Relaxed point defects in CuAg2PS4 (P-421m)

Each is one defect in a periodic cell, named by the atoms that it adds and removes. Nearby atoms may have rearranged, and its site needn't be the most stable one. Unless it was free, the lattice is the bulk crystal's, which may come from another functional.

One S vacancy (Ag16Cu8P8S31, charge +2), relaxed in r2SCAN:
63
Lattice="-11.1413 0 0 0 -11.1413 0 -5.5706 -5.5706 10.3286" pbc="T T T"
Cu -0.066 -11.094 0.005
Cu -5.522 -5.516 0.026
Cu -2.728 -8.285 0.063
S -6.715 -3.876 1.105
S -9.993 -1.594 1.145
S -4.359 -1.543 1.115
S -6.735 -9.621 1.216
S -1.216 -9.552 1.197
S -4.411 -7.155 1.184
S -1.309 -3.93 1.191
Ag -8.309 -11.237 2.448
Ag -2.741 -11.202 2.421
P -5.557 -8.381 2.409
Ag -2.624 -5.731 2.44
P -11.152 -2.799 2.369
P -5.498 -2.756 2.361
P -11.204 -8.521 2.587
Ag -7.904 -5.308 2.761
S -10.018 -4.119 3.494
S -4.311 -3.996 3.498
S -12.297 -12.787 3.63
S -6.661 -12.771 3.624
S -4.333 -9.564 3.581
S -10.011 -9.767 3.687
S -6.819 -7.338 3.659
S -12.373 -7.342 3.783
Ag -5.732 -5.439 4.997
Ag -8.412 -2.903 4.993
Ag -11.34 -5.479 5.139
Ag -2.959 -13.839 5.154
Ag -5.55 -11.076 5.175
Ag -8.605 -8.43 5.237
Ag -11.175 -11.308 5.324
Ag -3.03 -8.346 5.311
S -12.777 -9.95 6.702
S -7.21 -9.956 6.711
S -9.582 -6.626 6.672
S -4.104 -6.625 6.725
S -12.836 -4.301 6.719
S -7.174 -4.312 6.715
S -9.481 -12.433 6.753
S -4.036 -12.303 6.809
Ag -11.059 -8.377 7.843
P -8.351 -11.172 7.904
P -13.926 -11.139 7.925
P -13.954 -5.558 7.895
P -8.335 -5.538 7.878
Ag -11.139 -13.996 8.022
Ag -5.559 -13.999 8.021
Ag -5.51 -8.444 7.974
S -9.528 -9.961 9.12
S -12.71 -6.757 9.058
S -7.141 -6.758 9.084
S -15.077 -15.522 9.228
S -9.476 -15.521 9.183
S -12.677 -12.262 9.186
S -7.123 -12.298 9.176
S -15.009 -9.934 9.236
Cu -13.432 -14.168 9.932
Cu -5.832 -10.617 9.931
Cu -8.37 -8.29 10.249
Cu -13.888 -8.219 10.324
Cu -11.156 -5.557 10.251

One S vacancy (Ag16Cu8P8S31, charge -2), loosely relaxed in r2SCAN:
63
Lattice="-11.1413 0 0 0 -11.1413 0 -5.5706 -5.5706 10.3286" pbc="T T T"
Cu -11.066 -11.143 0.015
S -1.173 -9.503 1.056
S -9.955 -7.144 1.104
S -6.762 -9.531 1.171
S -4.463 -7.124 1.168
S -6.812 -4.009 1.242
S -1.193 -3.95 1.168
S -9.922 -1.645 1.219
S -4.436 -1.628 1.189
Ag -2.66 -11.214 2.308
P -11.126 -8.373 2.328
Ag -2.747 -5.626 2.34
Ag -8.198 -11.264 2.398
P -5.56 -8.378 2.423
P -11.114 -2.849 2.449
P -5.575 -2.834 2.443
Ag -8.324 -5.711 2.593
S -9.893 -9.576 3.423
S -4.304 -9.586 3.535
S -12.287 -7.191 3.505
S -12.275 -12.766 3.636
S -4.382 -4.05 3.605
S -6.714 -12.841 3.72
S -6.77 -7.364 3.739
S -10.084 -4.133 3.689
Ag -11.14 -10.941 5.123
Ag -2.778 -8.294 5.135
Ag -5.638 -10.948 5.187
Ag -5.768 -5.518 5.178
Ag -8.513 -2.938 5.216
Ag -2.82 -2.813 5.185
Ag -8.995 -8.02 5.415
Ag -10.874 -6.094 5.603
S -7.345 -9.818 6.619
S -12.674 -4.466 6.635
S -9.594 -12.268 6.707
S -4.024 -12.296 6.691
S -3.987 -6.719 6.711
S -12.751 -9.894 6.762
S -7.185 -4.325 6.834
Ag -10.774 -7.996 7.518
P -13.93 -11.129 7.864
P -8.419 -11.053 7.871
Ag -5.616 -8.399 7.942
P -8.424 -5.666 7.937
P -13.854 -5.608 7.876
Ag -11.06 -14.061 7.951
Ag -5.497 -13.978 7.982
S -12.716 -12.333 9.071
S -7.198 -12.227 9.095
S -15.098 -9.951 9.131
S -9.621 -9.852 9.081
S -12.655 -6.826 9.08
S -14.984 -15.577 9.173
S -7.082 -6.737 9.226
S -9.481 -15.507 9.282
Cu -13.882 -13.862 10.304
Cu -8.344 -13.795 10.317
Cu -11.19 -11.076 10.286
Cu -5.585 -11.1 10.287
Cu -13.878 -8.328 10.315
Cu -8.346 -8.301 10.307
Cu -11.16 -5.566 10.308

One S vacancy (Ag16Cu8P8S31, charge +1, atomic moments summing to 0.8 μB), relaxed in r2SCAN:
63
Lattice="-11.1413 0 0 0 -11.1413 0 -5.5706 -5.5706 10.3286" pbc="T T T"
Cu -0.065 -11.098 0.016
Cu -5.527 -5.523 0.026
Cu -2.725 -8.29 0.07
S -6.72 -3.881 1.107
S -9.994 -1.602 1.145
S -4.357 -1.538 1.133
S -6.739 -9.627 1.219
S -1.197 -9.535 1.199
S -4.414 -7.157 1.186
S -1.307 -3.933 1.197
Ag -2.697 -11.198 2.404
P -5.556 -8.389 2.408
P -11.148 -2.807 2.374
P -5.503 -2.756 2.358
Ag -8.337 -11.224 2.473
P -11.103 -8.405 2.487
Ag -2.612 -5.751 2.465
Ag -7.907 -5.326 2.759
S -10.006 -4.121 3.497
S -4.322 -4.002 3.498
S -12.283 -12.804 3.641
S -6.67 -12.775 3.62
S -4.341 -9.577 3.573
S -10.01 -9.732 3.658
S -6.816 -7.346 3.664
S -12.356 -7.351 3.773
Ag -5.733 -5.449 5.004
Ag -8.412 -2.901 5.003
Ag -2.962 -13.845 5.147
Ag -11.351 -5.505 5.122
Ag -5.57 -11.069 5.178
Ag -8.636 -8.432 5.238
Ag -11.172 -11.256 5.307
Ag -3.014 -8.353 5.299
S -12.789 -9.952 6.715
S -7.221 -9.946 6.711
S -9.58 -6.616 6.671
S -4.1 -6.635 6.726
S -12.837 -4.308 6.712
S -7.173 -4.312 6.722
S -9.494 -12.428 6.753
S -4.04 -12.304 6.806
Ag -11.053 -8.375 7.84
P -8.358 -11.172 7.901
P -13.93 -11.144 7.93
P -13.956 -5.559 7.892
P -8.341 -5.536 7.89
Ag -11.158 -13.998 8.024
Ag -5.559 -14.004 8.035
Ag -5.515 -8.456 7.978
S -9.532 -9.962 9.124
S -12.71 -6.758 9.054
S -7.144 -6.758 9.088
S -15.073 -15.53 9.231
S -9.48 -15.516 9.185
S -12.687 -12.264 9.194
S -7.132 -12.297 9.172
S -15.017 -9.941 9.242
Cu -13.428 -14.171 9.938
Cu -5.84 -10.622 9.933
Cu -8.37 -8.293 10.255
Cu -13.889 -8.22 10.325
Cu -11.158 -5.561 10.254

One S vacancy (Ag16Cu8P8S31, charge -1, atomic moments summing to 0.6 μB), loosely relaxed in r2SCAN:
63
Lattice="-11.1413 0 0 0 -11.1413 0 -5.5706 -5.5706 10.3286" pbc="T T T"
Cu -11.117 -11.125 0.013
S -1.14 -9.48 1.14
S -4.412 -7.153 1.143
S -9.924 -7.123 1.112
S -1.187 -3.908 1.135
S -4.406 -1.594 1.15
S -6.728 -9.526 1.153
S -6.775 -3.977 1.195
S -9.924 -1.594 1.199
Ag -2.687 -11.195 2.34
Ag -2.716 -5.619 2.32
Ag -8.265 -11.169 2.417
P -5.554 -8.354 2.413
P -11.064 -8.322 2.379
P -11.098 -2.825 2.424
P -5.547 -2.796 2.405
Ag -8.268 -5.634 2.518
S -4.294 -9.545 3.539
S -12.253 -12.736 3.614
S -9.805 -9.433 3.562
S -12.211 -7.096 3.563
S -10.083 -4.111 3.635
S -4.345 -4.005 3.565
S -6.694 -12.783 3.655
S -6.782 -7.349 3.694
Ag -11.031 -10.994 5.1
Ag -2.783 -8.199 5.105
Ag -5.726 -5.511 5.069
Ag -8.451 -2.917 5.082
Ag -2.786 -13.915 5.166
Ag -5.618 -10.939 5.161
Ag -9.136 -8.189 5.832
Ag -11.15 -6.352 5.86
S -12.813 -9.964 6.637
S -7.313 -9.827 6.642
S -9.545 -12.308 6.704
S -4.048 -12.318 6.692
S -4.008 -6.695 6.713
S -12.674 -4.459 6.653
S -7.197 -4.356 6.724
Ag -11.118 -8.35 7.832
P -8.419 -5.681 7.82
Ag -5.549 -14.007 7.943
P -13.946 -11.154 7.853
P -8.385 -11.096 7.877
Ag -5.572 -8.402 7.944
P -13.894 -5.58 7.89
Ag -11.072 -14.022 7.958
S -12.718 -12.332 9.068
S -7.159 -12.257 9.099
S -15.087 -9.96 9.127
S -9.564 -9.92 9.143
S -12.703 -6.777 9.135
S -7.107 -6.723 9.137
S -15.022 -15.539 9.163
S -9.469 -15.543 9.177
Cu -13.874 -13.873 10.312
Cu -8.319 -13.873 10.285
Cu -11.181 -11.119 10.299
Cu -5.589 -11.098 10.312
Cu -13.907 -8.334 10.323
Cu -8.344 -8.27 10.271
Cu -11.123 -5.544 10.281

One Ag vacancy (Ag15Cu8P8S32, charge -1), loosely relaxed in r2SCAN:
63
Lattice="-11.1413 0 0 0 -11.1413 0 -5.5706 -5.5706 10.3286" pbc="T T T"
Cu -8.361 -8.327 0.019
Cu -2.771 -2.727 0.017
Cu -0.04 -0.004 0.006
S -9.951 -1.607 1.145
S -6.768 -9.546 1.189
S -1.208 -9.516 1.151
S -9.986 -7.183 1.187
S -4.413 -7.168 1.168
S -6.74 -3.949 1.162
S -1.18 -3.935 1.178
S -4.385 -1.56 1.189
Ag -2.59 -11.309 2.444
P -11.127 -8.412 2.441
P -5.542 -8.393 2.417
Ag -8.231 -5.685 2.382
Ag -2.698 -5.646 2.379
P -11.1 -2.792 2.428
P -5.551 -2.782 2.411
Ag -8.356 -11.165 2.464
S -4.311 -9.591 3.546
S -9.872 -4.036 3.533
S -10.109 -9.686 3.649
S -12.3 -7.208 3.639
S -4.327 -3.975 3.565
S -6.741 -12.81 3.651
S -12.073 -12.715 3.726
S -6.699 -7.253 3.678
Ag -2.805 -13.757 5.075
Ag -5.602 -11.046 5.149
Ag -8.531 -8.425 5.095
Ag -8.605 -13.826 5.24
Ag -13.936 -8.415 5.237
Ag -11.163 -5.462 5.167
Ag -5.594 -5.452 5.161
S -9.67 -12.07 6.635
S -12.692 -10.127 6.613
S -4.027 -12.308 6.741
S -7.193 -9.885 6.732
S -9.581 -6.749 6.728
S -3.979 -6.714 6.704
S -12.79 -4.31 6.717
S -7.252 -4.338 6.691
Ag -5.538 -14.004 7.947
Ag -11.016 -13.873 7.863
P -13.9 -11.14 7.878
P -8.382 -11.118 7.883
Ag -11.171 -8.518 7.88
P -13.906 -5.56 7.899
P -8.378 -5.571 7.895
Ag -5.496 -8.4 7.951
S -9.548 -15.532 9.15
S -12.739 -12.358 9.13
S -7.178 -12.331 9.096
S -12.704 -6.778 9.095
S -7.164 -6.752 9.113
S -15.083 -15.562 9.185
S -15.073 -9.993 9.176
S -9.507 -9.952 9.198
Cu -8.367 -13.88 10.309
Cu -5.613 -11.154 10.325
Cu -11.173 -11.147 10.303
Cu -13.904 -8.327 10.305
Cu -11.176 -5.573 10.32

One Cu vacancy (Ag16Cu7P8S32, charge -1), relaxed in r2SCAN:
63
Lattice="-11.1413 0 0 0 -11.1413 0 -5.5706 -5.5706 10.3286" pbc="T T T"
Cu -5.61 -11.142 0.013
Cu -2.77 -8.329 0.017
Cu -8.358 -2.725 0.019
S -1.122 -9.5 1.097
S -10.047 -1.606 1.093
S -6.779 -9.528 1.188
S -4.403 -7.173 1.162
S -9.964 -7.134 1.17
S -1.202 -3.984 1.171
S -6.762 -3.947 1.161
S -4.386 -1.582 1.189
Ag -8.356 -11.29 2.317
Ag -2.576 -11.191 2.323
P -11.154 -8.366 2.366
P -5.547 -8.389 2.407
Ag -8.239 -5.672 2.403
Ag -2.699 -5.672 2.406
P -11.085 -2.813 2.36
P -5.557 -2.789 2.402
S -9.916 -9.565 3.518
S -4.321 -9.608 3.527
S -9.9 -4.027 3.542
S -12.256 -12.822 3.629
S -6.725 -12.778 3.636
S -4.361 -4.006 3.557
S -12.273 -7.222 3.665
S -6.675 -7.235 3.675
Ag -11.169 -11.033 5.113
Ag -8.468 -13.899 5.175
Ag -2.897 -13.861 5.154
Ag -5.594 -11.035 5.164
Ag -8.487 -8.323 5.157
Ag -2.918 -8.31 5.162
Ag -11.16 -5.468 5.151
Ag -5.599 -5.45 5.204
S -9.587 -12.261 6.722
S -12.803 -9.942 6.699
S -7.206 -9.899 6.734
S -9.607 -6.715 6.73
S -3.989 -6.693 6.746
S -7.248 -4.363 6.746
S -12.786 -4.345 6.698
S -4.043 -12.307 6.758
Ag -11.109 -13.986 7.931
P -13.947 -11.142 7.913
P -8.349 -11.134 7.914
Ag -11.097 -8.44 7.936
P -13.913 -5.535 7.949
Ag -5.5 -14.093 8.008
Ag -5.561 -8.314 8.009
P -8.368 -5.612 7.956
S -7.153 -12.352 9.102
S -12.737 -12.337 9.125
S -12.696 -6.779 9.115
S -15.059 -15.607 9.246
S -9.547 -15.54 9.184
S -15.094 -9.957 9.169
S -9.515 -9.982 9.198
S -7.177 -6.707 9.189
Cu -13.934 -13.895 10.31
Cu -11.182 -11.148 10.327
Cu -5.606 -11.144 10.306
Cu -8.348 -8.31 10.315

One P vacancy (Ag16Cu8P7S32, charge -5), loosely relaxed in r2SCAN:
63
Lattice="-11.1413 0 0 0 -11.1413 0 -5.5706 -5.5706 10.3286" pbc="T T T"
Cu -2.746 -8.408 0.02
Cu -11.088 -5.61 0.017
Cu -8.312 -2.731 0.02
Cu -5.624 -0.043 0.018
Cu -0.194 -11.165 0.07
Cu -8.323 -8.153 0.078
S -1.197 -9.522 1.122
S -9.972 -7.154 1.124
S -6.715 -9.505 1.156
S -4.347 -7.133 1.168
S -6.747 -3.995 1.191
S -1.22 -4.006 1.166
S -9.992 -1.64 1.154
S -4.358 -1.606 1.191
Ag -2.565 -11.19 2.177
Ag -8.295 -5.794 2.175
P -5.517 -8.352 2.398
P -5.465 -2.887 2.392
P -11.146 -2.835 2.397
Ag -2.426 -5.924 2.643
Ag -8.143 -11.356 2.909
S -9.768 -9.734 3.424
S -4.223 -4.122 3.47
S -12.226 -12.767 3.643
S -4.272 -9.493 3.558
S -6.723 -7.27 3.646
S -10.002 -4.081 3.555
S -6.549 -12.947 3.755
S -12.055 -7.447 3.808
Ag -2.885 -13.795 5.082
Ag -5.519 -10.953 5.134
Ag -2.925 -7.645 5.083
Ag -5.671 -5.476 5.078
Ag -11.832 -5.433 5.075
Ag -8.558 -2.819 5.132
Ag -11.066 -10.598 5.233
Ag -8.909 -8.423 5.224
S -13.044 -9.909 6.512
S -9.599 -6.461 6.519
S -9.584 -12.25 6.694
S -7.254 -9.921 6.677
S -4.108 -12.375 6.812
S -7.133 -4.259 6.792
S -4.164 -6.615 6.898
S -12.89 -4.199 6.882
Ag -11.071 -8.44 7.427
Ag -10.975 -13.971 7.897
P -13.94 -11.149 7.868
P -8.355 -11.141 7.924
Ag -5.545 -8.545 7.898
P -8.352 -5.56 7.865
P -13.958 -5.54 8.047
Ag -5.496 -14.042 8.344
S -12.664 -12.309 9.021
S -7.182 -6.828 9.018
S -9.543 -15.596 9.149
S -15.041 -9.952 9.149
S -9.597 -9.894 9.068
S -12.65 -6.846 9.051
S -7.222 -12.273 9.227
S -14.995 -15.635 9.458
Cu -11.137 -11.145 10.304
Cu -8.345 -8.353 10.305

One P vacancy (Ag16Cu8P7S32, charge -4, atomic moments summing to 0.8 μB), relaxed in r2SCAN:
63
Lattice="-11.1413 0 0 0 -11.1413 0 -5.5706 -5.5706 10.3286" pbc="T T T"
Cu -0.208 -11.147 0.06
Cu -8.346 -8.145 0.068
Cu -8.273 -2.762 0.078
Cu -5.617 -0.087 0.079
S -1.117 -9.343 0.932
S -10.158 -7.248 0.936
S -6.666 -9.469 1.151
S -4.298 -7.078 1.155
S -1.28 -4.061 1.153
S -10.029 -1.694 1.153
S -6.754 -4.033 1.288
S -4.33 -1.601 1.278
Ag -2.311 -10.913 2.397
P -5.476 -8.317 2.363
Ag -8.59 -6.055 2.406
P -11.182 -2.885 2.36
P -5.406 -2.947 2.428
Ag -2.196 -6.167 2.513
Ag -7.981 -11.516 3.322
S -9.63 -9.878 3.275
S -4.131 -4.219 3.403
S -12.278 -12.829 3.62
S -4.228 -9.458 3.554
S -6.671 -7.225 3.628
S -10.037 -4.126 3.558
S -6.368 -13.113 3.966
S -11.949 -7.545 3.988
Ag -11.184 -10.5 4.999
Ag -8.996 -8.311 4.988
Ag -2.933 -13.891 5.116
Ag -2.909 -7.626 5.12
Ag -11.858 -5.427 5.109
Ag -5.602 -5.424 5.107
Ag -8.62 -2.772 5.136
Ag -5.565 -10.857 5.156
S -13.089 -9.968 6.495
S -9.528 -6.411 6.489
S -9.689 -12.151 6.613
S -7.349 -9.803 6.609
S -4.149 -12.407 6.842
S -7.094 -4.209 6.832
S -4.141 -6.622 6.937
S -12.866 -4.215 6.939
Ag -11.187 -8.305 7.215
P -8.471 -11.024 7.831
Ag -10.921 -13.898 7.925
P -13.975 -11.191 7.873
Ag -5.59 -8.57 7.917
P -8.307 -5.524 7.865
P -13.914 -5.58 8.093
Ag -5.473 -14.045 8.485
S -9.711 -9.786 8.979
S -12.688 -12.308 9.075
S -7.336 -12.163 9.082
S -12.605 -6.901 9.067
S -7.19 -6.809 9.068
S -9.548 -15.601 9.161
S -15.044 -9.953 9.17
S -14.926 -15.708 9.521
Cu -8.36 -13.936 10.204
Cu -5.562 -11.14 10.22
Cu -11.114 -11.081 10.304
Cu -8.412 -8.379 10.297

One interstitial S atom (Ag16Cu8P8S33, charge -2), loosely relaxed in r2SCAN:
65
Lattice="-11.1413 0 0 0 -11.1413 0 -5.5706 -5.5706 10.3286" pbc="T T T"
Cu -8.364 -2.7 0.007
Cu -11.091 -0.014 0.008
Cu -2.735 -8.38 0.11
Cu -5.637 -5.558 0.096
Cu -11.122 -5.453 0.087
Cu -2.682 -2.738 0.071
S -4.637 -7.439 0.85
S -10.047 -7.261 1.046
S -6.905 -9.684 1.068
S -4.466 -1.667 1.067
S -1.19 -9.659 1.235
S -6.855 -3.952 1.215
S -1.153 -3.92 1.324
S -9.88 -1.523 1.281
Ag -3.115 -5.964 2.148
P -11.224 -8.358 2.394
P -5.547 -2.883 2.39
Ag -2.832 -11.598 2.533
Ag -8.763 -5.669 2.465
P -11.074 -2.738 2.491
P -5.804 -8.588 2.56
Ag -8.293 -11.179 2.658
S -3.855 -9.333 3.049
S -6.524 -6.657 3.078
S -12.386 -7.052 3.482
S -4.238 -4.066 3.469
S -6.44 -12.782 3.719
S -9.938 -9.258 3.666
S -9.874 -3.861 3.737
S -12.13 -12.672 3.77
S -6.735 -9.542 4.247
Ag -4.657 -10.922 4.803
Ag -8.115 -7.428 4.835
Ag -2.945 -13.733 5.076
Ag -8.387 -13.408 5.148
Ag -2.886 -8.369 5.158
Ag -10.999 -5.704 5.155
Ag -5.62 -5.536 5.166
Ag -10.701 -10.975 5.253
S -12.849 -4.448 6.565
S -7.339 -4.378 6.637
S -12.788 -10.028 6.67
S -4.087 -6.815 6.702
S -4.124 -12.29 6.788
S -7.396 -10.131 6.835
S -9.495 -6.933 6.768
S -9.685 -12.439 7.03
Ag -5.736 -8.568 7.83
P -13.983 -5.623 7.819
P -13.98 -11.133 7.931
P -8.35 -5.634 7.917
Ag -5.794 -14.007 7.964
Ag -11.123 -8.592 7.951
Ag -11.34 -14.2 8.064
P -8.417 -11.197 8.132
S -12.757 -6.809 9.02
S -15.144 -15.555 9.05
S -7.09 -6.792 9.13
S -9.478 -15.627 9.19
S -12.804 -12.285 9.173
S -15.127 -9.891 9.16
S -7.157 -12.336 9.334
S -9.543 -9.977 9.379
Cu -13.941 -13.968 10.246
Cu -11.221 -5.582 10.23

One interstitial S atom (Ag16Cu8P8S33, charge -1, atomic moments summing to 0.8 μB), loosely relaxed in r2SCAN:
65
Lattice="-11.1413 0 0 0 -11.1413 0 -5.5706 -5.5706 10.3286" pbc="T T T"
Cu -5.68 -5.576 0.119
Cu -11.151 -5.484 0.08
Cu -2.713 -2.714 0.09
Cu -2.777 -8.402 0.158
S -10.043 -7.288 1.024
S -4.559 -7.316 1.012
S -6.858 -9.604 1.087
S -4.503 -1.637 1.07
S -1.158 -9.679 1.226
S -6.867 -3.921 1.206
S -1.17 -3.933 1.311
S -9.909 -1.535 1.251
Ag -2.931 -5.863 2.256
Ag -8.804 -5.596 2.332
Ag -2.737 -11.676 2.407
P -11.163 -8.408 2.386
P -5.581 -2.844 2.4
Ag -8.217 -11.223 2.536
P -11.078 -2.745 2.479
P -5.733 -8.518 2.555
S -3.851 -9.438 3.008
S -6.658 -6.662 3.099
S -12.287 -7.131 3.544
S -4.27 -4.02 3.481
S -9.879 -9.402 3.626
S -6.515 -12.763 3.73
S -9.854 -3.853 3.716
S -12.138 -12.716 3.788
S -6.551 -9.404 4.322
Ag -4.636 -10.976 4.806
Ag -8.261 -7.598 4.781
Ag -2.976 -13.735 5.108
Ag -2.905 -8.363 5.077
Ag -5.596 -5.527 5.133
Ag -8.385 -13.495 5.216
Ag -11.009 -5.597 5.161
Ag -10.837 -10.971 5.296
S -12.88 -4.442 6.543
S -7.31 -4.398 6.644
S -12.823 -9.976 6.684
S -4.092 -6.834 6.678
S -4.125 -12.285 6.81
S -9.544 -6.87 6.782
S -7.416 -10.1 6.872
S -9.707 -12.413 7.021
P -13.997 -5.631 7.798
P -13.968 -11.13 7.939
Ag -5.694 -8.567 7.877
P -8.354 -5.618 7.923
Ag -11.332 -14.226 8.014
Ag -5.769 -13.997 7.975
Ag -11.101 -8.586 7.976
P -8.447 -11.201 8.142
S -15.141 -15.563 9.043
S -12.759 -6.789 9.012
S -12.782 -12.315 9.145
S -7.111 -6.79 9.132
S -9.499 -15.602 9.192
S -15.112 -9.919 9.192
S -7.19 -12.361 9.338
S -9.561 -9.989 9.411
Cu -13.927 -13.977 10.216
Cu -11.247 -5.557 10.23
Cu -13.939 -8.249 10.314
Cu -16.668 -5.602 10.305

One interstitial Ag atom (Ag17Cu8P8S32, charge +1), loosely relaxed in r2SCAN:
65
Lattice="-11.1413 0 0 0 -11.1413 0 -5.5706 -5.5706 10.3286" pbc="T T T"
Cu -5.546 -0.042 0.049
Cu -11.167 -11.093 0.057
S -10.011 -1.808 1.009
S -6.688 -9.356 1.071
S -4.326 -7.098 1.096
S -1.225 -4.024 1.104
S -1.163 -9.462 1.228
S -9.993 -7.078 1.163
S -6.672 -4.014 1.164
S -4.358 -1.633 1.247
Ag -8.202 -5.687 2.331
Ag -2.668 -5.673 2.334
Ag -2.625 -11.235 2.41
P -5.447 -8.266 2.37
P -11.157 -2.938 2.363
Ag -6.905 -11.229 2.506
Ag -9.652 -11.142 2.492
P -11.157 -8.214 2.454
P -5.458 -2.939 2.463
S -4.279 -9.528 3.517
S -9.905 -4.102 3.5
S -12.27 -12.901 3.631
S -6.569 -7.105 3.625
S -4.221 -4.133 3.567
S -12.322 -7.093 3.688
S -6.659 -13.125 3.84
S -9.909 -9.214 3.783
Ag -11.233 -11.02 5.001
Ag -5.552 -11.075 5.053
Ag -2.891 -13.948 5.223
Ag -2.893 -8.273 5.205
Ag -8.11 -8.116 5.298
Ag -11.125 -5.422 5.267
Ag -5.544 -5.382 5.293
Ag -8.826 -2.932 5.364
S -3.996 -12.266 6.694
S -9.624 -12.159 6.675
S -7.123 -9.956 6.683
S -12.764 -9.915 6.676
S -9.547 -6.716 6.788
S -3.985 -6.696 6.804
S -12.753 -4.322 6.811
S -7.228 -4.306 6.771
Ag -5.42 -13.995 7.927
Ag -10.956 -13.947 7.914
P -13.894 -11.136 7.872
P -8.321 -11.119 7.876
Ag -11.119 -8.426 7.947
Ag -5.536 -8.414 7.953
P -13.893 -5.558 7.979
P -8.334 -5.558 7.965
S -7.134 -12.357 9.052
S -12.703 -12.341 9.077
S -15.047 -9.978 9.146
S -9.465 -9.939 9.144
S -9.496 -15.547 9.238
S -12.681 -6.764 9.173
S -7.123 -6.749 9.162
S -15.06 -15.541 9.257
Cu -11.127 -11.133 10.223
Cu -5.6 -11.141 10.228
Cu -8.302 -13.876 10.307
Cu -13.978 -13.796 10.316
Cu -13.785 -8.408 10.293
Cu -8.336 -8.302 10.324

One interstitial Cu atom (Ag16Cu9P8S32, charge +1), loosely relaxed in r2SCAN:
65
Lattice="-11.1413 0 0 0 -11.1413 0 -5.5706 -5.5706 10.3286" pbc="T T T"
Cu -5.631 -11.16 0.049
Cu -2.832 -2.711 -0.001
Cu -0.073 -11.1 0.071
S -6.774 -9.369 1.061
S -10.041 -7.071 1.127
S -4.394 -7.096 1.094
S -6.738 -3.984 1.141
S -1.247 -3.98 1.097
S -10.026 -1.694 1.131
S -1.243 -9.454 1.175
S -4.425 -1.602 1.24
P -5.524 -8.283 2.349
Ag -8.246 -5.672 2.322
Ag -2.667 -5.698 2.315
Ag -7.239 -11.273 2.404
Ag -2.644 -11.247 2.413
Cu -9.857 -11.122 2.383
P -11.204 -8.234 2.386
P -11.21 -2.912 2.404
P -5.515 -2.923 2.446
S -4.35 -9.544 3.485
S -9.949 -4.094 3.506
S -4.259 -4.126 3.524
S -9.921 -9.366 3.593
S -6.649 -7.132 3.616
S -12.355 -12.929 3.679
S -12.315 -7.135 3.684
S -6.725 -13.121 3.822
Ag -11.293 -11.004 4.946
Ag -5.749 -11.024 4.964
Ag -2.954 -8.299 5.164
Ag -8.27 -8.208 5.204
Ag -5.595 -5.385 5.236
Ag -3.064 -13.96 5.284
Ag -11.178 -5.407 5.268
Ag -8.848 -2.926 5.372
S -9.665 -12.128 6.643
S -4.078 -12.154 6.651
S -12.784 -9.885 6.671
S -7.181 -9.908 6.695
S -9.574 -6.717 6.746
S -4.028 -6.69 6.761
S -12.809 -4.301 6.795
S -7.245 -4.303 6.762
Ag -10.983 -13.921 7.893
Ag -5.424 -13.937 7.887
P -13.942 -11.094 7.859
P -8.375 -11.097 7.866
Ag -11.129 -8.396 7.935
P -8.368 -5.556 7.937
Ag -5.554 -8.39 7.957
P -13.949 -5.551 7.95
S -12.758 -12.33 9.043
S -7.188 -12.348 9.029
S -12.736 -6.754 9.144
S -7.172 -6.749 9.15
S -9.556 -15.56 9.205
S -15.127 -15.537 9.223
S -15.084 -9.941 9.163
S -9.521 -9.941 9.155
Cu -11.202 -11.129 10.219
Cu -5.656 -11.121 10.209
Cu -8.39 -13.855 10.259
Cu -14.033 -13.79 10.269
Cu -13.872 -8.331 10.322

One interstitial P atom (Ag16Cu8P9S32, charge +3), loosely relaxed in r2SCAN:
65
Lattice="-11.1413 0 0 0 -11.1413 0 -5.5706 -5.5706 10.3286" pbc="T T T"
Cu -0.041 -5.582 0.016
Cu -2.784 -8.259 0.06
Cu -8.327 -2.984 0.133
Cu -5.201 -11.055 0.384
P -7.198 -1.041 0.596
S -6.676 -9.394 1.106
S -10.075 -1.637 1.063
S -1.216 -9.496 1.195
S -9.978 -7.144 1.184
S -6.66 -4.113 1.185
S -1.169 -3.986 1.21
S -4.213 -1.756 1.155
S -4.365 -7.126 1.253
Ag -8.759 -10.724 1.852
Ag -2.789 -11.162 2.396
P -11.158 -8.327 2.431
Ag -2.639 -5.664 2.424
P -5.489 -2.871 2.445
P -5.526 -8.283 2.515
Ag -8.314 -5.634 2.451
P -11.165 -2.8 2.46
S -6.693 -12.753 3.472
S -12.247 -12.677 3.628
S -9.96 -9.526 3.617
S -4.369 -9.548 3.623
S -4.304 -4.062 3.591
S -9.906 -3.946 3.587
S -6.817 -7.269 3.702
S -12.273 -7.206 3.711
Ag -8.357 -13.768 5.089
Ag -2.895 -13.715 5.073
Ag -5.62 -11.158 5.131
Ag -5.799 -5.411 5.086
Ag -2.948 -8.241 5.213
Ag -11.234 -5.349 5.156
Ag -11.118 -11.007 5.292
Ag -8.594 -8.355 5.366
S -7.198 -9.981 6.695
S -12.831 -9.856 6.718
S -4.189 -6.622 6.658
S -12.902 -4.257 6.669
S -7.289 -4.296 6.746
S -9.558 -12.345 6.752
S -4.015 -12.261 6.77
S -9.697 -6.609 6.756
Ag -10.854 -8.629 7.672
P -14.127 -5.436 7.77
Ag -11.136 -14.011 7.93
Ag -5.594 -13.94 7.919
P -8.328 -11.187 7.911
P -13.916 -11.118 7.917
Ag -5.585 -8.436 7.916
P -8.384 -5.545 7.924
S -12.87 -6.86 8.827
S -12.703 -12.308 9.112
S -7.174 -6.753 9.099
S -15.15 -15.482 9.175
S -9.513 -15.469 9.223
S -7.136 -12.354 9.151
S -15.138 -9.97 9.188
S -9.469 -10.019 9.185
Cu -5.675 -16.644 10.299
Cu -13.952 -13.823 10.307
Cu -11.093 -11.219 10.303
Cu -8.211 -8.41 10.256
